Relaxed surfaces of Ca2Ru2O7 (Fd-3m)

Miller indices refer to the conventional cell with roughly a = 10.2 Å. A slab's termination, or an adsorbate's site, needn't be the most stable one. Unless it was free, the lattice is the bulk crystal's, which may come from another functional.

A (110) slab with H2O added as an adsorbate (16 Ca, 2 H, 57 O and 16 Ru atoms), relaxed in r2SCAN with the first 28 atoms held:
91
Lattice="7.2079 0 0 0 10.202 0 0 0 30.3062" pbc="T T F"
O 2.546 9.68 5.632
O 5.19 9.103 6.38
Ca 0.045 0.164 6.785
Ru 3.763 10.127 6.768
O 4.989 1.391 6.967
O 2.229 1.281 7.227
O 7.181 2.036 8.259
Ca 5.471 7.616 8.447
O 0.131 8.998 8.372
O 3.559 9.4 8.444
O 0.024 5.861 8.53
O 3.678 6.439 8.529
Ru 1.827 2.42 8.615
Ru 5.332 2.461 8.585
O 3.58 3.094 8.69
Ca 1.824 7.515 8.667
O 5.112 1.106 9.829
O 5.804 3.826 9.802
O 1.412 3.852 9.863
O 2.088 1.219 9.997
Ca 3.586 5.071 10.231
Ru 7.185 5.132 10.192
Ru 3.602 10.147 10.346
Ca 0.029 10.04 10.388
O 1.449 6.329 10.7
O 5.82 6.365 10.716
O 2.189 8.857 10.683
O 5.042 8.88 10.666
O 3.627 0.673 12.077
O 7.2 1.235 12.081
Ca 1.764 2.574 12.102
O 3.602 3.8 12.069
O 7.177 4.376 12.094
O 3.604 6.945 12.113
Ru 1.795 7.605 12.14
Ru 5.382 7.611 12.082
O 0.003 8.299 12.111
Ca 5.408 2.535 12.194
O 1.375 6.327 13.499
O 5.767 6.331 13.538
O 2.234 8.889 13.479
O 5.053 8.894 13.519
Ca 3.632 5.071 13.885
Ru 7.194 5.051 13.859
Ru 3.609 10.159 13.934
Ca 7.173 10.174 13.911
O 2.208 1.23 14.292
O 5.027 1.234 14.276
O 1.373 3.78 14.311
O 5.756 3.789 14.289
Ca 5.392 7.619 15.595
O 7.199 1.827 15.703
Ru 1.802 2.512 15.665
Ru 5.418 2.521 15.743
O 3.595 3.167 15.727
O 7.204 5.771 15.701
O 3.598 6.338 15.703
O 7.193 8.898 15.729
O 3.623 9.502 15.71
Ca 1.808 7.637 15.762
O 2.111 1.224 17.12
O 5.025 1.262 17.149
O 1.44 3.768 17.125
O 5.78 3.778 17.131
Ru 0.033 5.095 17.452
Ca 3.526 5.068 17.477
Ca 0.001 10.13 17.5
Ru 3.592 0.009 17.592
O 5.733 6.206 17.921
O 1.435 6.365 17.87
O 2.183 8.927 17.907
O 4.995 8.952 18.028
Ca 1.822 2.474 19.091
Ru 5.482 7.544 19.204
O 7.193 8.287 19.213
O 3.537 0.771 19.283
Ca 5.285 2.541 19.294
O 0.007 4.203 19.311
O 3.487 3.86 19.432
O 3.632 6.989 19.39
Ru 1.79 7.643 19.361
O 7.162 1.197 19.525
H 0.08 0.506 20.185
H 2.725 9.711 20.245
O 1.34 6.325 20.57
O 2.206 8.985 20.666
O 5.824 6.439 20.793
Ru 7.073 4.98 20.988
Ca 3.573 5.278 21.005
O 5.638 3.965 21.382
O 1.089 4.447 22.084

A (110) slab with H2O added as an adsorbate (16 Ca, 2 H, 57 O and 16 Ru atoms), relaxed in r2SCAN with the first 28 atoms held:
91
Lattice="7.2079 0 0 0 10.202 0 0 0 30.3062" pbc="T T F"
O 2.546 9.68 5.632
O 5.19 9.103 6.38
Ca 0.045 0.164 6.785
Ru 3.763 10.127 6.768
O 4.989 1.391 6.967
O 2.229 1.281 7.227
O 7.181 2.036 8.259
Ca 5.471 7.616 8.447
O 0.131 8.998 8.372
O 3.559 9.4 8.444
O 0.024 5.861 8.53
O 3.678 6.439 8.529
Ru 1.827 2.42 8.615
Ru 5.332 2.461 8.585
O 3.58 3.094 8.69
Ca 1.824 7.515 8.667
O 5.112 1.106 9.829
O 5.804 3.826 9.802
O 1.412 3.852 9.863
O 2.088 1.219 9.997
Ca 3.586 5.071 10.231
Ru 7.185 5.132 10.192
Ru 3.602 10.147 10.346
Ca 0.029 10.04 10.388
O 1.449 6.329 10.7
O 5.82 6.365 10.716
O 2.189 8.857 10.683
O 5.042 8.88 10.666
O 3.629 0.675 12.075
O 7.201 1.241 12.076
Ca 1.759 2.588 12.103
O 3.602 3.804 12.07
O 7.185 4.387 12.095
O 3.603 6.946 12.114
Ru 1.793 7.6 12.134
Ru 5.382 7.609 12.086
O 0.003 8.299 12.111
Ca 5.414 2.548 12.181
O 1.382 6.333 13.511
O 5.767 6.337 13.542
O 2.23 8.895 13.472
O 5.049 8.894 13.521
Ca 3.637 5.077 13.884
Ru 7.191 5.056 13.878
Ru 3.606 10.158 13.925
Ca 7.169 10.172 13.897
O 2.219 1.242 14.291
O 5.033 1.237 14.264
O 1.364 3.778 14.323
O 5.748 3.792 14.289
O 7.198 1.835 15.712
Ru 1.798 2.505 15.676
Ru 5.408 2.511 15.72
O 3.595 3.178 15.723
O 7.187 5.779 15.702
O 3.622 6.334 15.712
Ca 1.831 7.638 15.673
Ca 5.42 7.62 15.664
O 0.018 8.903 15.706
O 3.617 9.506 15.697
O 2.119 1.219 17.126
O 5.018 1.253 17.118
O 1.427 3.764 17.135
O 5.761 3.759 17.162
Ca 3.616 5.026 17.458
Ru 7.189 5.043 17.466
Ca 0.019 10.112 17.492
Ru 3.619 10.196 17.581
O 1.502 6.296 17.757
O 2.186 8.919 17.902
O 5.019 8.88 17.906
O 5.829 6.272 18.053
Ca 1.822 2.434 19.105
Ru 1.758 7.475 19.161
O 0.064 8.271 19.213
O 3.599 0.736 19.275
Ca 5.294 2.556 19.315
O 0.032 4.16 19.341
Ru 5.454 7.678 19.349
O 3.466 3.852 19.422
O 3.622 7.024 19.419
O 7.148 1.169 19.51
H 6.995 0.46 20.145
H 4.479 9.719 20.245
O 1.356 6.27 20.496
O 5.09 9.051 20.629
O 5.809 6.425 20.891
Ru 7.012 4.991 20.986
Ca 3.597 5.264 21.002
O 5.595 3.916 21.347
O 0.933 4.578 22.217

A (110) slab with H2O added as an adsorbate (16 Ca, 2 H, 57 O and 16 Ru atoms), relaxed in r2SCAN with the first 28 atoms held:
91
Lattice="7.2079 0 0 0 10.202 0 0 0 30.3062" pbc="T T F"
O 2.546 9.68 5.632
O 5.19 9.103 6.38
Ca 0.045 0.164 6.785
Ru 3.763 10.127 6.768
O 4.989 1.391 6.967
O 2.229 1.281 7.227
O 7.181 2.036 8.259
Ca 5.471 7.616 8.447
O 0.131 8.998 8.372
O 3.559 9.4 8.444
O 0.024 5.861 8.53
O 3.678 6.439 8.529
Ru 1.827 2.42 8.615
Ru 5.332 2.461 8.585
O 3.58 3.094 8.69
Ca 1.824 7.515 8.667
O 5.112 1.106 9.829
O 5.804 3.826 9.802
O 1.412 3.852 9.863
O 2.088 1.219 9.997
Ca 3.586 5.071 10.231
Ru 7.185 5.132 10.192
Ru 3.602 10.147 10.346
Ca 0.029 10.04 10.388
O 1.449 6.329 10.7
O 5.82 6.365 10.716
O 2.189 8.857 10.683
O 5.042 8.88 10.666
O 3.628 0.672 12.077
O 7.2 1.234 12.081
Ca 1.763 2.574 12.102
O 3.602 3.799 12.069
O 7.177 4.376 12.094
O 3.604 6.945 12.113
Ru 1.794 7.605 12.14
Ru 5.382 7.611 12.082
O 0.003 8.299 12.111
Ca 5.407 2.535 12.194
O 1.374 6.327 13.499
O 5.766 6.33 13.538
O 2.235 8.889 13.479
O 5.052 8.894 13.52
Ca 3.63 5.071 13.885
Ru 7.194 5.051 13.858
Ru 3.608 10.158 13.935
Ca 7.172 10.174 13.911
O 2.207 1.229 14.293
O 5.026 1.234 14.276
O 1.372 3.78 14.311
O 5.755 3.789 14.289
Ca 5.392 7.618 15.594
O 7.197 1.827 15.703
Ru 1.801 2.512 15.665
Ru 5.416 2.522 15.743
O 3.594 3.166 15.727
O 7.203 5.771 15.701
O 3.597 6.337 15.702
O 7.191 8.896 15.729
O 3.622 9.502 15.71
Ca 1.808 7.637 15.763
O 2.108 1.224 17.119
O 5.024 1.262 17.149
O 1.438 3.768 17.125
O 5.777 3.779 17.132
Ru 0.032 5.096 17.452
Ca 3.524 5.068 17.477
Ca 7.205 10.13 17.499
Ru 3.59 0.01 17.594
O 5.732 6.206 17.922
O 1.436 6.364 17.869
O 2.184 8.928 17.908
O 4.994 8.954 18.035
Ca 1.822 2.472 19.09
Ru 5.483 7.545 19.205
O 7.194 8.286 19.215
O 3.533 0.775 19.283
Ca 5.284 2.545 19.292
O 0.007 4.203 19.312
O 3.485 3.861 19.432
O 3.632 6.987 19.39
Ru 1.792 7.641 19.361
O 7.159 1.197 19.524
H 0.061 0.501 20.18
H 2.73 9.709 20.248
O 1.341 6.322 20.57
O 2.215 8.979 20.666
O 5.823 6.437 20.794
Ru 7.068 4.979 20.989
Ca 3.572 5.279 21.005
O 5.634 3.961 21.379
O 1.078 4.455 22.094

A (110) slab with NH3 added as an adsorbate (16 Ca, 3 H, 1 N, 56 O and 16 Ru atoms), relaxed in r2SCAN with the first 28 atoms held:
92
Lattice="7.2079 0 0 0 10.202 0 0 0 30.3062" pbc="T T F"
O 2.546 9.68 5.632
O 5.19 9.103 6.38
Ca 0.045 0.164 6.785
Ru 3.763 10.127 6.768
O 4.989 1.391 6.967
O 2.229 1.281 7.227
O 7.181 2.036 8.259
Ca 5.471 7.616 8.447
O 0.131 8.998 8.372
O 3.559 9.4 8.444
O 0.024 5.861 8.53
O 3.678 6.439 8.529
Ru 1.827 2.42 8.615
Ru 5.332 2.461 8.585
O 3.58 3.094 8.69
Ca 1.824 7.515 8.667
O 5.112 1.106 9.829
O 5.804 3.826 9.802
O 1.412 3.852 9.863
O 2.088 1.219 9.997
Ca 3.586 5.071 10.231
Ru 7.185 5.132 10.192
Ru 3.602 10.147 10.346
Ca 0.029 10.04 10.388
O 1.449 6.329 10.7
O 5.82 6.365 10.716
O 2.189 8.857 10.683
O 5.042 8.88 10.666
O 3.626 0.672 12.072
O 7.202 1.237 12.079
Ca 1.768 2.574 12.108
O 3.604 3.803 12.069
O 7.182 4.384 12.099
O 3.604 6.946 12.116
Ru 1.793 7.604 12.137
Ru 5.382 7.611 12.085
O 0.003 8.299 12.11
Ca 5.41 2.539 12.186
O 1.378 6.333 13.513
O 5.772 6.338 13.547
O 2.23 8.891 13.478
O 5.055 8.896 13.517
Ca 3.634 5.074 13.888
Ru 7.197 5.051 13.862
Ru 3.608 10.158 13.933
Ca 7.174 10.176 13.913
O 2.211 1.234 14.282
O 5.031 1.238 14.256
O 1.376 3.788 14.315
O 5.758 3.792 14.283
Ca 5.396 7.643 15.611
O 7.2 1.849 15.689
Ru 1.804 2.504 15.668
Ru 5.422 2.506 15.722
O 3.597 3.193 15.693
O 7.184 5.765 15.732
O 3.607 6.338 15.722
Ca 1.837 7.679 15.703
O 7.205 8.904 15.729
O 3.62 9.485 15.698
O 2.138 1.222 17.098
O 4.979 1.263 17.084
O 1.416 3.761 17.115
O 5.767 3.785 17.134
Ca 3.57 4.937 17.417
Ru 7.206 5.052 17.456
Ru 3.614 0.024 17.603
Ca 0.017 10.172 17.568
O 1.508 6.326 17.806
O 2.189 8.93 17.912
O 5.698 6.196 18
O 5.021 8.942 17.998
Ca 1.78 2.417 19.123
O 0.027 8.197 19.129
Ru 1.773 7.519 19.196
Ru 5.475 7.58 19.219
O 3.564 0.75 19.27
O 7.128 1.334 19.284
Ca 5.325 2.515 19.347
O 3.466 3.889 19.424
O 0.082 4.292 19.364
O 3.628 7.172 19.548
O 1.372 6.369 20.58
O 5.809 6.499 20.857
Ru 7.013 5.041 21.021
Ca 3.586 5.302 21.026
O 5.611 3.966 21.372
O 0.904 4.656 22.288
N 3.644 5.181 23.572
H 4.327 4.47 23.809
H 2.731 4.856 23.87
H 3.867 5.999 24.128

A (110) slab with NH3 added as an adsorbate (16 Ca, 3 H, 1 N, 56 O and 16 Ru atoms), relaxed in r2SCAN with the first 28 atoms held:
92
Lattice="7.2079 0 0 0 10.202 0 0 0 30.3062" pbc="T T F"
O 2.546 9.68 5.632
O 5.19 9.103 6.38
Ca 0.045 0.164 6.785
Ru 3.763 10.127 6.768
O 4.989 1.391 6.967
O 2.229 1.281 7.227
O 7.181 2.036 8.259
Ca 5.471 7.616 8.447
O 0.131 8.998 8.372
O 3.559 9.4 8.444
O 0.024 5.861 8.53
O 3.678 6.439 8.529
Ru 1.827 2.42 8.615
Ru 5.332 2.461 8.585
O 3.58 3.094 8.69
Ca 1.824 7.515 8.667
O 5.112 1.106 9.829
O 5.804 3.826 9.802
O 1.412 3.852 9.863
O 2.088 1.219 9.997
Ca 3.586 5.071 10.231
Ru 7.185 5.132 10.192
Ru 3.602 10.147 10.346
Ca 0.029 10.04 10.388
O 1.449 6.329 10.7
O 5.82 6.365 10.716
O 2.189 8.857 10.683
O 5.042 8.88 10.666
O 3.624 0.673 12.072
O 7.202 1.238 12.079
Ca 1.768 2.573 12.111
O 3.604 3.802 12.067
O 7.184 4.384 12.101
O 3.604 6.946 12.116
Ru 1.792 7.604 12.137
Ru 5.382 7.611 12.085
O 0.003 8.3 12.11
Ca 5.41 2.539 12.184
O 1.378 6.333 13.515
O 5.775 6.338 13.546
O 2.228 8.892 13.477
O 5.055 8.897 13.517
Ru 7.198 5.05 13.865
Ca 3.634 5.076 13.881
Ru 3.606 10.159 13.932
Ca 7.173 10.178 13.913
O 2.211 1.235 14.288
O 5.031 1.238 14.255
O 1.375 3.787 14.323
O 5.757 3.792 14.284
Ca 5.396 7.648 15.609
O 7.201 1.846 15.692
Ru 1.803 2.503 15.68
Ru 5.422 2.505 15.719
O 3.598 3.191 15.694
O 7.179 5.762 15.737
O 3.606 6.347 15.708
Ca 1.835 7.683 15.699
O 7.205 8.908 15.732
O 3.617 9.489 15.695
O 2.139 1.23 17.116
O 4.984 1.26 17.084
O 1.412 3.76 17.124
O 5.768 3.78 17.136
Ca 3.57 4.942 17.392
Ru 7.206 5.046 17.461
Ru 3.616 0.024 17.6
Ca 0.019 10.179 17.57
O 1.505 6.324 17.803
O 2.187 8.931 17.913
O 5.697 6.192 18.003
O 5.013 8.925 17.983
O 0.021 8.194 19.13
Ca 1.794 2.416 19.208
Ru 1.768 7.519 19.189
Ru 5.468 7.577 19.216
O 3.589 0.736 19.269
O 7.106 1.304 19.314
Ca 5.323 2.518 19.325
O 3.489 3.919 19.388
O 0.068 4.296 19.384
O 3.622 7.161 19.551
O 1.371 6.37 20.574
O 5.791 6.512 20.865
Ru 7.004 5.063 21.036
Ca 3.558 5.256 20.991
H 0.75 1.274 21.178
O 5.592 3.998 21.397
N 1.548 1.723 21.646
H 2.15 0.998 22.016
O 0.905 4.72 22.303
H 1.192 2.269 22.421

A (110) slab with NH3 added as an adsorbate (16 Ca, 3 H, 1 N, 56 O and 16 Ru atoms), relaxed in r2SCAN with the first 28 atoms held:
92
Lattice="7.2079 0 0 0 10.202 0 0 0 30.3062" pbc="T T F"
O 2.546 9.68 5.632
O 5.19 9.103 6.38
Ca 0.045 0.164 6.785
Ru 3.763 10.127 6.768
O 4.989 1.391 6.967
O 2.229 1.281 7.227
O 7.181 2.036 8.259
Ca 5.471 7.616 8.447
O 0.131 8.998 8.372
O 3.559 9.4 8.444
O 0.024 5.861 8.53
O 3.678 6.439 8.529
Ru 1.827 2.42 8.615
Ru 5.332 2.461 8.585
O 3.58 3.094 8.69
Ca 1.824 7.515 8.667
O 5.112 1.106 9.829
O 5.804 3.826 9.802
O 1.412 3.852 9.863
O 2.088 1.219 9.997
Ca 3.586 5.071 10.231
Ru 7.185 5.132 10.192
Ru 3.602 10.147 10.346
Ca 0.029 10.04 10.388
O 1.449 6.329 10.7
O 5.82 6.365 10.716
O 2.189 8.857 10.683
O 5.042 8.88 10.666
O 3.63 0.688 12.076
O 7.206 1.238 12.081
Ca 1.754 2.598 12.104
O 3.605 3.804 12.068
O 7.187 4.388 12.096
O 3.602 6.947 12.113
Ru 1.793 7.598 12.137
Ru 5.383 7.608 12.088
O 0.002 8.297 12.111
Ca 5.422 2.557 12.183
O 1.378 6.337 13.513
O 5.764 6.34 13.545
O 2.234 8.906 13.458
O 5.045 8.899 13.516
Ca 3.633 5.071 13.891
Ru 7.19 5.055 13.885
Ru 3.609 10.172 13.896
Ca 7.166 10.174 13.916
O 2.225 1.229 14.317
O 5.029 1.239 14.258
O 1.375 3.78 14.318
O 5.75 3.791 14.286
O 7.201 1.844 15.7
Ru 1.795 2.511 15.684
Ru 5.41 2.517 15.726
O 3.594 3.2 15.705
O 7.194 5.769 15.71
O 3.616 6.324 15.723
Ca 1.813 7.62 15.688
Ca 5.428 7.596 15.671
O 0.008 8.9 15.716
O 3.613 9.451 15.688
O 2.163 1.213 17.132
O 4.96 1.233 17.055
O 1.411 3.754 17.137
O 5.771 3.745 17.165
Ca 3.602 4.963 17.447
Ru 7.183 5.046 17.49
Ru 3.614 10.159 17.479
Ca 0.025 10.147 17.561
O 1.517 6.275 17.785
O 2.205 8.9 17.87
O 5.014 8.916 17.941
O 5.807 6.246 18.052
O 0.069 8.241 19.148
Ca 1.744 2.379 19.167
Ru 1.767 7.485 19.168
O 3.58 0.72 19.338
O 7.085 1.242 19.346
Ca 5.343 2.545 19.362
O 3.442 3.864 19.432
O 0.022 4.224 19.374
Ru 5.46 7.701 19.354
O 3.625 7.126 19.525
H 4.018 0.047 19.94
H 6.017 9.905 20.433
O 1.351 6.324 20.535
N 5.26 9.229 20.629
O 5.799 6.488 20.925
Ru 7.005 5.04 21.014
Ca 3.564 5.252 21.007
O 5.583 3.979 21.396
H 5.343 8.922 21.594
O 0.94 4.614 22.231

A (110) slab with NH3 added as an adsorbate (16 Ca, 3 H, 1 N, 56 O and 16 Ru atoms), relaxed in r2SCAN with the first 28 atoms held:
92
Lattice="7.2079 0 0 0 10.202 0 0 0 30.3062" pbc="T T F"
O 2.546 9.68 5.632
O 5.19 9.103 6.38
Ca 0.045 0.164 6.785
Ru 3.763 10.127 6.768
O 4.989 1.391 6.967
O 2.229 1.281 7.227
O 7.181 2.036 8.259
Ca 5.471 7.616 8.447
O 0.131 8.998 8.372
O 3.559 9.4 8.444
O 0.024 5.861 8.53
O 3.678 6.439 8.529
Ru 1.827 2.42 8.615
Ru 5.332 2.461 8.585
O 3.58 3.094 8.69
Ca 1.824 7.515 8.667
O 5.112 1.106 9.829
O 5.804 3.826 9.802
O 1.412 3.852 9.863
O 2.088 1.219 9.997
Ca 3.586 5.071 10.231
Ru 7.185 5.132 10.192
Ru 3.602 10.147 10.346
Ca 0.029 10.04 10.388
O 1.449 6.329 10.7
O 5.82 6.365 10.716
O 2.189 8.857 10.683
O 5.042 8.88 10.666
O 3.626 0.675 12.071
O 7.2 1.239 12.075
Ca 1.764 2.577 12.111
O 3.602 3.801 12.067
O 7.186 4.387 12.103
O 3.603 6.943 12.114
Ru 1.793 7.603 12.135
Ru 5.381 7.612 12.087
O 0.003 8.298 12.11
Ca 5.411 2.542 12.181
O 1.381 6.334 13.518
O 5.772 6.339 13.547
O 2.232 8.893 13.472
O 5.052 8.895 13.517
Ca 3.637 5.075 13.881
Ru 7.194 5.057 13.871
Ru 3.604 10.162 13.926
Ca 7.172 10.172 13.905
O 2.208 1.234 14.283
O 5.029 1.24 14.255
O 1.367 3.786 14.327
O 5.752 3.793 14.284
Ca 5.404 7.634 15.65
O 7.195 1.828 15.687
Ru 1.798 2.506 15.678
Ru 5.418 2.511 15.715
O 3.595 3.184 15.699
O 7.173 5.771 15.733
O 3.618 6.324 15.716
Ca 1.839 7.652 15.684
O 0.012 8.893 15.711
O 3.624 9.493 15.692
O 2.126 1.214 17.112
O 4.983 1.268 17.088
O 1.393 3.74 17.125
O 5.76 3.778 17.146
Ca 3.59 4.935 17.414
Ru 7.188 5.054 17.466
Ca 0.029 10.161 17.519
Ru 3.624 0.014 17.582
O 1.547 6.269 17.786
O 2.22 8.899 17.873
O 5.038 8.918 17.932
O 5.721 6.224 18.071
Ca 1.724 2.363 19.147
O 0.094 8.185 19.083
Ru 1.815 7.489 19.154
O 3.552 0.731 19.271
Ca 5.33 2.545 19.31
Ru 5.512 7.68 19.299
O 7.051 1.166 19.407
O 3.425 3.845 19.42
O 0.06 4.238 19.359
O 3.661 7.19 19.58
H 6.171 10.102 20.224
O 1.397 6.331 20.534
N 5.481 9.372 20.602
H 4.561 9.812 20.574
O 5.855 6.526 20.922
Ru 7.026 5.053 20.997
Ca 3.577 5.253 20.977
O 5.59 4.005 21.356
H 5.731 9.11 21.549
O 0.942 4.617 22.227

A (110) slab with NH3 added as an adsorbate (16 Ca, 3 H, 1 N, 56 O and 16 Ru atoms), relaxed in r2SCAN with the first 28 atoms held:
92
Lattice="7.2079 0 0 0 10.202 0 0 0 30.3062" pbc="T T F"
O 2.546 9.68 5.632
O 5.19 9.103 6.38
Ca 0.045 0.164 6.785
Ru 3.763 10.127 6.768
O 4.989 1.391 6.967
O 2.229 1.281 7.227
O 7.181 2.036 8.259
Ca 5.471 7.616 8.447
O 0.131 8.998 8.372
O 3.559 9.4 8.444
O 0.024 5.861 8.53
O 3.678 6.439 8.529
Ru 1.827 2.42 8.615
Ru 5.332 2.461 8.585
O 3.58 3.094 8.69
Ca 1.824 7.515 8.667
O 5.112 1.106 9.829
O 5.804 3.826 9.802
O 1.412 3.852 9.863
O 2.088 1.219 9.997
Ca 3.586 5.071 10.231
Ru 7.185 5.132 10.192
Ru 3.602 10.147 10.346
Ca 0.029 10.04 10.388
O 1.449 6.329 10.7
O 5.82 6.365 10.716
O 2.189 8.857 10.683
O 5.042 8.88 10.666
O 3.628 0.674 12.073
O 7.201 1.235 12.081
Ca 1.765 2.575 12.105
O 3.603 3.801 12.069
O 7.179 4.381 12.1
O 3.604 6.945 12.114
Ru 1.793 7.605 12.14
Ru 5.381 7.611 12.083
O 0.002 8.299 12.11
Ca 5.409 2.536 12.192
O 1.373 6.332 13.507
O 5.769 6.335 13.546
O 2.232 8.892 13.475
O 5.052 8.895 13.517
Ca 3.632 5.075 13.886
Ru 7.194 5.053 13.861
Ru 3.607 10.158 13.929
Ca 7.175 10.17 13.915
O 2.212 1.237 14.284
O 5.028 1.235 14.265
O 1.376 3.788 14.315
O 5.758 3.791 14.287
Ca 5.384 7.637 15.608
O 7.204 1.833 15.685
Ru 1.806 2.509 15.663
Ru 5.425 2.51 15.731
O 3.6 3.182 15.708
O 7.201 5.766 15.727
O 3.6 6.33 15.718
O 7.195 8.894 15.727
O 3.612 9.49 15.697
Ca 1.812 7.644 15.765
O 2.14 1.228 17.101
O 5.01 1.249 17.109
O 1.428 3.764 17.124
O 5.793 3.771 17.126
Ca 3.556 4.958 17.43
Ru 0.026 5.077 17.462
Ca 7.196 10.176 17.541
Ru 3.6 0.01 17.584
O 1.478 6.323 17.89
O 2.166 8.933 17.895
O 5.685 6.162 17.978
O 4.967 8.901 17.974
Ca 1.797 2.432 19.103
O 7.154 8.215 19.102
Ru 5.431 7.541 19.202
O 3.594 0.747 19.274
Ca 5.398 2.455 19.346
Ru 1.723 7.638 19.301
O 0.02 1.192 19.42
O 3.519 3.853 19.428
O 0.027 4.248 19.357
O 3.592 7.164 19.577
H 1.044 9.975 20.344
H 2.684 9.823 20.467
O 1.323 6.389 20.608
N 1.806 9.314 20.63
O 5.801 6.476 20.834
Ru 7.043 5.02 21.02
Ca 3.557 5.253 20.988
O 5.62 3.991 21.423
H 1.698 9.067 21.607
O 1.04 4.551 22.165

A (110) slab (16 Ca, 56 O and 16 Ru atoms), relaxed in r2SCAN with the first 28 atoms held:
88
Lattice="7.2079 0 0 0 10.202 0 0 0 30.3062" pbc="T T F"
O 2.546 9.68 5.632
O 5.19 9.103 6.38
Ca 0.045 0.164 6.785
Ru 3.763 10.127 6.768
O 4.989 1.391 6.967
O 2.229 1.281 7.227
O 7.181 2.036 8.259
Ca 5.471 7.616 8.447
O 0.131 8.998 8.372
O 3.559 9.4 8.444
O 0.024 5.861 8.53
O 3.678 6.439 8.529
Ru 1.827 2.42 8.615
Ru 5.332 2.461 8.585
O 3.58 3.094 8.69
Ca 1.824 7.515 8.667
O 5.112 1.106 9.829
O 5.804 3.826 9.802
O 1.412 3.852 9.863
O 2.088 1.219 9.997
Ca 3.586 5.071 10.231
Ru 7.185 5.132 10.192
Ru 3.602 10.147 10.346
Ca 0.029 10.04 10.388
O 1.449 6.329 10.7
O 5.82 6.365 10.716
O 2.189 8.857 10.683
O 5.042 8.88 10.666
O 3.625 0.67 12.073
O 7.201 1.237 12.079
Ca 1.767 2.573 12.108
O 3.603 3.802 12.068
O 7.181 4.382 12.098
O 3.604 6.946 12.116
Ru 1.793 7.604 12.136
Ru 5.382 7.611 12.085
O 0.003 8.299 12.11
Ca 5.409 2.538 12.184
O 1.378 6.332 13.511
O 5.772 6.337 13.545
O 2.229 8.89 13.48
O 5.055 8.895 13.518
Ca 3.633 5.074 13.886
Ru 7.197 5.051 13.861
Ru 3.608 10.157 13.935
Ca 7.172 10.175 13.914
O 2.211 1.234 14.284
O 5.03 1.237 14.256
O 1.375 3.788 14.316
O 5.756 3.793 14.282
Ca 5.395 7.64 15.615
O 7.199 1.851 15.689
Ru 1.803 2.503 15.67
Ru 5.42 2.507 15.72
O 3.595 3.193 15.693
O 7.186 5.768 15.727
O 3.602 6.339 15.718
Ca 1.834 7.68 15.702
O 7.202 8.905 15.732
O 3.622 9.486 15.701
O 2.139 1.223 17.099
O 4.981 1.264 17.084
O 1.415 3.761 17.119
O 5.763 3.786 17.131
Ca 3.569 4.946 17.413
Ru 7.201 5.052 17.451
Ru 3.618 0.027 17.606
Ca 0.014 10.172 17.57
O 1.505 6.323 17.807
O 2.192 8.932 17.914
O 5.693 6.208 17.974
O 5.011 8.943 18.018
Ca 1.776 2.418 19.13
O 0.026 8.2 19.122
Ru 1.773 7.522 19.193
Ru 5.479 7.564 19.224
O 3.562 0.764 19.268
O 7.126 1.345 19.277
Ca 5.326 2.513 19.355
O 3.467 3.902 19.43
O 0.042 4.296 19.356
O 3.629 7.141 19.546
O 1.375 6.375 20.578
O 5.825 6.497 20.843
Ru 7.041 5.025 21.029
Ca 3.551 5.269 21.018
O 5.611 4.005 21.414
O 1.04 4.574 22.173

A (110) slab with H added as an adsorbate (8 Ca, 1 H, 28 O and 8 Ru atoms, net moment 0.1 μB), relaxed in RPBE with the first 28 atoms held:
45
Lattice="7.3347 0 0 0 10.3788 0 0 0 23.3038" pbc="T T F"
O 2.715 9.784 5.61
O 5.327 9.208 6.438
Ru 3.86 10.273 6.826
Ca 0.001 0.101 6.863
O 5.074 1.389 6.927
O 2.227 1.241 7.203
O 7.298 2.023 8.281
Ca 5.546 7.753 8.359
O 0.128 9.107 8.507
O 3.617 9.555 8.515
Ru 1.854 2.349 8.638
Ru 5.436 2.402 8.636
O 7.323 5.994 8.642
O 3.75 6.544 8.628
O 3.632 3.008 8.75
Ca 1.9 7.693 8.764
O 5.202 0.998 9.855
O 1.377 3.842 9.855
O 5.859 3.84 9.862
O 2.099 1.135 10.053
Ca 3.657 4.995 10.187
Ru 7.299 5.131 10.232
Ca 0.01 10.185 10.617
Ru 3.703 10.321 10.572
O 1.568 6.324 10.751
O 5.8 6.187 10.949
O 2.291 9.031 10.949
O 5.143 9.03 10.942
Ca 1.841 2.59 11.978
O 0.039 8.238 12.067
O 3.682 0.864 12.155
Ru 1.816 7.537 12.172
Ru 5.564 7.594 12.179
O 3.528 3.938 12.293
O 0.012 4.25 12.274
Ca 5.394 2.688 12.399
O 7.301 1.223 12.502
O 3.697 7.214 12.547
H 7.329 0.668 13.295
O 1.414 6.347 13.555
O 5.929 6.564 13.885
Ru 7.146 5.072 13.955
Ca 3.691 5.318 13.958
O 5.64 3.993 14.315
O 0.897 4.56 15.214

A (110) slab (8 Ca, 28 O and 8 Ru atoms, net moment 0.3 μB), relaxed in RPBE with the first 28 atoms held:
44
Lattice="7.3347 0 0 0 10.3788 0 0 0 23.3038" pbc="T T F"
O 2.715 9.784 5.61
O 5.327 9.208 6.438
Ru 3.86 10.273 6.826
Ca 0.001 0.101 6.863
O 5.074 1.389 6.927
O 2.227 1.241 7.203
O 7.298 2.023 8.281
Ca 5.546 7.753 8.359
O 0.128 9.107 8.507
O 3.617 9.555 8.515
Ru 1.854 2.349 8.638
Ru 5.436 2.402 8.636
O 7.323 5.994 8.642
O 3.75 6.544 8.628
O 3.632 3.008 8.75
Ca 1.9 7.693 8.764
O 5.202 0.998 9.855
O 1.377 3.842 9.855
O 5.859 3.84 9.862
O 2.099 1.135 10.053
Ca 3.657 4.995 10.187
Ru 7.299 5.131 10.232
Ca 0.01 10.185 10.617
Ru 3.703 10.321 10.572
O 1.568 6.324 10.751
O 5.8 6.187 10.949
O 2.291 9.031 10.949
O 5.143 9.03 10.942
Ca 1.764 2.503 12.04
O 0.037 8.195 12.053
O 3.677 0.802 12.162
O 7.252 1.349 12.182
Ru 1.815 7.54 12.165
Ru 5.567 7.593 12.168
O 3.538 3.915 12.297
O 0.047 4.364 12.29
Ca 5.459 2.561 12.451
O 3.704 7.21 12.518
O 1.443 6.423 13.595
Ca 3.667 5.291 13.936
O 5.926 6.587 13.88
Ru 7.141 5.093 13.977
O 5.673 4.023 14.36
O 0.939 4.606 15.205
